Relaxed structures: Sc3CoIn2

Films of Sc3CoIn2 with (110) faces were cut to different thicknesses. Each has the bulk's composition, and bare surfaces. Indices refer to the conventional cell of the ordered crystal (P4/mmm). The in-plane lattice was held at the bulk's, and all atoms relaxed.

Sc3CoIn2 (P4/mmm), spin-polarized, relaxed in PBEsol:
{"group": "P4/mmm", "cell": {"a": 3.173, "c": 11.485}, "sites": [["Co", "1d", 0.5, 0.5, 0.5], ["In", "2h", 0.5, 0.5, 0.1824], ["Sc", "1a", 0, 0, 0], ["Sc", "2g", 0, 0, 0.3698]]}

Sc3CoIn2 (P4/mmm), spin-polarized, relaxed in r2SCAN+rVV10:
{"group": "P4/mmm", "cell": {"a": 3.269, "c": 11.197}, "sites": [["Co", "1d", 0.5, 0.5, 0.5], ["In", "2h", 0.5, 0.5, 0.1833], ["Sc", "1a", 0, 0, 0], ["Sc", "2g", 0, 0, 0.3672]]}

The (110) surface of Sc3CoIn2 (P4/mmm), 4.5 Å film, spin-polarized, relaxed in r2SCAN:
12
Lattice="11.2485 0 0 0 4.6405 0 0 0 15.2438" pbc="T T F"
Sc 4.133 2.32 6.423
Sc 7.116 2.32 6.423
In 2.087 0 6.507
In 9.162 0 6.507
Sc 0 2.32 6.455
Co 5.624 0 6.767
Co 5.624 2.32 8.477
In 2.087 2.32 8.737
In 9.162 2.32 8.737
Sc 0 0 8.788
Sc 4.133 0 8.821
Sc 7.116 0 8.821

The (110) surface of Sc3CoIn2 (P4/mmm), 4.5 Å film, spin-polarized, relaxed in PBEsol:
12
Lattice="11.4847 0 0 0 4.4874 0 0 0 15.2438" pbc="T T F"
Sc 0 2.244 6.439
Sc 4.153 2.244 6.436
Sc 7.332 2.244 6.436
In 2.05 0 6.54
In 9.435 0 6.54
Co 5.742 0 7.122
Co 5.742 2.244 8.122
In 2.05 2.244 8.704
In 9.435 2.244 8.704
Sc 0 0 8.805
Sc 4.153 0 8.808
Sc 7.332 0 8.808

The (110) surface of Sc3CoIn2 (P4/mmm), 4.5 Å film, spin-polarized, relaxed in r2SCAN+rVV10:
12
Lattice="11.1976 0 0 0 4.6228 0 0 0 15.2438" pbc="T T F"
Sc 0 2.311 6.446
Sc 4.112 2.311 6.415
Sc 7.085 2.311 6.415
In 2.079 0 6.515
In 9.118 0 6.515
Co 5.599 0 6.77
Co 5.599 2.311 8.474
In 2.079 2.311 8.729
In 9.118 2.311 8.729
Sc 0 0 8.798
Sc 4.112 0 8.829
Sc 7.085 0 8.829

The (110) surface of Sc3CoIn2 (P4/mmm), 6.7 Å film, spin-polarized, relaxed in r2SCAN:
18
Lattice="11.2485 0 0 0 4.6405 0 0 0 17.4876" pbc="T T F"
In 2.046 0 6.354
In 9.203 0 6.354
Sc 0 2.32 6.399
Sc 4.108 2.32 6.377
Sc 7.141 2.32 6.377
Co 5.624 0 6.669
Sc 0 0 8.744
Sc 4.12 0 8.744
Sc 7.129 0 8.744
In 2.067 2.32 8.744
Co 5.624 2.32 8.744
In 9.182 2.32 8.744
Co 5.624 0 10.818
In 2.046 0 11.134
In 9.203 0 11.134
Sc 0 2.32 11.089
Sc 4.108 2.32 11.111
Sc 7.141 2.32 11.111

The (110) surface of Sc3CoIn2 (P4/mmm), 6.7 Å film, spin-polarized, relaxed in PBEsol:
18
Lattice="11.4847 0 0 0 4.4874 0 0 0 17.4876" pbc="T T F"
In 2.076 0 6.423
In 9.409 0 6.423
Sc 0 2.244 6.447
Sc 4.252 2.244 6.492
Sc 7.232 2.244 6.492
Co 5.742 0 6.816
Sc 0 0 8.744
Sc 4.235 0 8.744
Sc 7.249 0 8.744
In 2.079 2.244 8.744
Co 5.742 2.244 8.744
In 9.406 2.244 8.744
Co 5.742 0 10.672
Sc 0 2.244 11.041
Sc 4.252 2.244 10.996
Sc 7.232 2.244 10.996
In 2.076 0 11.064
In 9.409 0 11.064

The (110) surface of Sc3CoIn2 (P4/mmm), 6.7 Å film, spin-polarized, relaxed in r2SCAN+rVV10:
18
Lattice="11.1976 0 0 0 4.6228 0 0 0 17.4876" pbc="T T F"
In 2.037 0 6.365
In 9.161 0 6.365
Sc 0 2.311 6.396
Sc 4.085 2.311 6.374
Sc 7.112 2.311 6.374
Co 5.599 0 6.673
Sc 0 0 8.744
Sc 4.099 0 8.744
Sc 7.099 0 8.744
In 2.058 2.311 8.744
Co 5.599 2.311 8.744
In 9.139 2.311 8.744
Co 5.599 0 10.815
In 2.037 0 11.123
In 9.161 0 11.123
Sc 0 2.311 11.092
Sc 4.085 2.311 11.113
Sc 7.112 2.311 11.113

The (110) surface of Sc3CoIn2 (P4/mmm), 9.0 Å film, spin-polarized, relaxed in r2SCAN:
24
Lattice="11.2485 0 0 0 4.6405 0 0 0 19.7314" pbc="T T F"
Sc 0 2.32 6.336
Sc 4.13 2.32 6.331
Sc 7.119 2.32 6.331
In 2.071 0 6.35
In 9.177 0 6.35
Co 5.624 0 6.669
In 2.059 2.32 8.615
In 9.189 2.32 8.615
Sc 0 0 8.742
Sc 4.126 0 8.718
Sc 7.123 0 8.718
Co 5.624 2.32 8.657
Sc 0 2.32 10.989
Sc 4.126 2.32 11.013
Sc 7.123 2.32 11.013
In 2.059 0 11.117
Co 5.624 0 11.075
In 9.189 0 11.117
Co 5.624 2.32 13.062
Sc 0 0 13.396
Sc 4.13 0 13.4
Sc 7.119 0 13.4
In 2.071 2.32 13.381
In 9.177 2.32 13.381

The (110) surface of Sc3CoIn2 (P4/mmm), 9.0 Å film, spin-polarized, relaxed in PBEsol:
24
Lattice="11.4847 0 0 0 4.4874 0 0 0 19.7314" pbc="T T F"
In 2.095 0 6.442
In 9.39 0 6.442
Sc 0 2.244 6.413
Sc 4.267 2.244 6.493
Sc 7.218 2.244 6.493
Co 5.742 0 6.864
Sc 0 0 8.747
In 2.073 2.244 8.651
Co 5.742 2.244 8.682
In 9.411 2.244 8.651
Sc 4.243 0 8.763
Sc 7.241 0 8.763
Co 5.742 0 11.05
Sc 0 2.244 10.985
Sc 4.243 2.244 10.968
Sc 7.241 2.244 10.968
In 2.073 0 11.08
In 9.411 0 11.08
Co 5.742 2.244 12.867
Sc 4.267 0 13.238
Sc 7.218 0 13.238
Sc 0 0 13.318
In 2.095 2.244 13.29
In 9.39 2.244 13.29

The (110) surface of Sc3CoIn2 (P4/mmm), 9.0 Å film, spin-polarized, relaxed in r2SCAN+rVV10:
24
Lattice="11.1976 0 0 0 4.6228 0 0 0 19.7314" pbc="T T F"
Sc 0 2.311 6.334
Sc 4.107 2.311 6.332
Sc 7.09 2.311 6.332
In 2.061 0 6.366
In 9.136 0 6.366
Co 5.599 0 6.677
In 2.05 2.311 8.621
In 9.148 2.311 8.621
Sc 0 0 8.746
Sc 4.105 0 8.722
Sc 7.093 0 8.722
Co 5.599 2.311 8.66
Sc 0 2.311 10.985
Sc 4.105 2.311 11.009
Sc 7.093 2.311 11.009
In 2.05 0 11.111
Co 5.599 0 11.072
In 9.148 0 11.111
Co 5.599 2.311 13.055
Sc 0 0 13.397
Sc 4.107 0 13.399
Sc 7.09 0 13.399
In 2.061 2.311 13.366
In 9.136 2.311 13.366
